Relaxed point defects in FeAl (R-3m)

Each is one defect in a periodic cell, named by the atoms that it adds and removes. Nearby atoms may have rearranged, and its site needn't be the most stable one. Unless it was free, the lattice is the bulk crystal's, which may come from another functional.

One interstitial H atom (Al26Fe26H, net moment 59.5 μB), relaxed in r2SCAN with the lattice free:
53
Lattice="6.2331 -3.5951 5.0876 -0.0061 7.187 5.0927 -0.0142 -0.0009 15.2792" pbc="T T T"
Fe 1.38 -0.783 1.906
Fe 0.024 1.581 1.909
Al 0.037 0.023 3.805
Fe 2.162 -1.227 4.404
Fe 0.007 2.487 4.405
Al 3.83 0.534 5.121
Al 2.336 3.051 5.202
Al 4.073 -2.336 5.667
Fe 1.374 0.783 5.724
Fe 4.072 2.35 6.952
Al 0.019 2.511 7.045
Al 2.183 -1.253 7.054
Al 4.804 0.001 7.639
Al 2.419 4.166 7.676
Al 2.171 1.248 8.222
Fe 4.1 -2.36 8.317
Fe 0.004 4.719 8.319
Fe -0.005 1.568 9.551
Al 4.054 2.351 9.594
Al 3.833 -0.557 10.172
Al 1.436 3.589 10.18
Fe 4.881 -2.803 10.785
Al 6.214 1.097 10.755
Fe 0.027 5.615 10.778
Fe 2.14 1.23 10.866
Fe 2.148 -1.244 12.029
Fe -0.006 2.474 12.028
Fe 4.873 2.815 12.101
Al 3.834 0.556 12.711
Al 2.391 3.044 12.719
Fe -0.01 7.183 12.719
Al 4.087 -2.293 13.282
Fe 1.356 0.784 13.334
Al 0 4.683 13.297
Fe 4.085 2.357 14.545
Fe 1.351 6.393 14.644
Al -0.007 2.51 14.681
Fe -0.005 0.003 15.268
Al 4.79 -0.001 15.259
Al 2.395 4.142 15.278
Al 2.164 1.245 15.829
Al 4.106 2.309 17.115
Al 3.833 -0.552 17.818
Al 1.372 3.623 17.812
Fe 4.873 -2.803 18.434
Fe 2.196 1.295 18.489
H 3.235 2.594 18.82
Fe 4.811 2.8 19.708
Al 2.152 5.914 19.761
Fe 6.205 1.12 21.025
Fe 4.056 4.831 21.045
Al 6.203 3.581 21.615
Fe 6.201 2.037 23.526
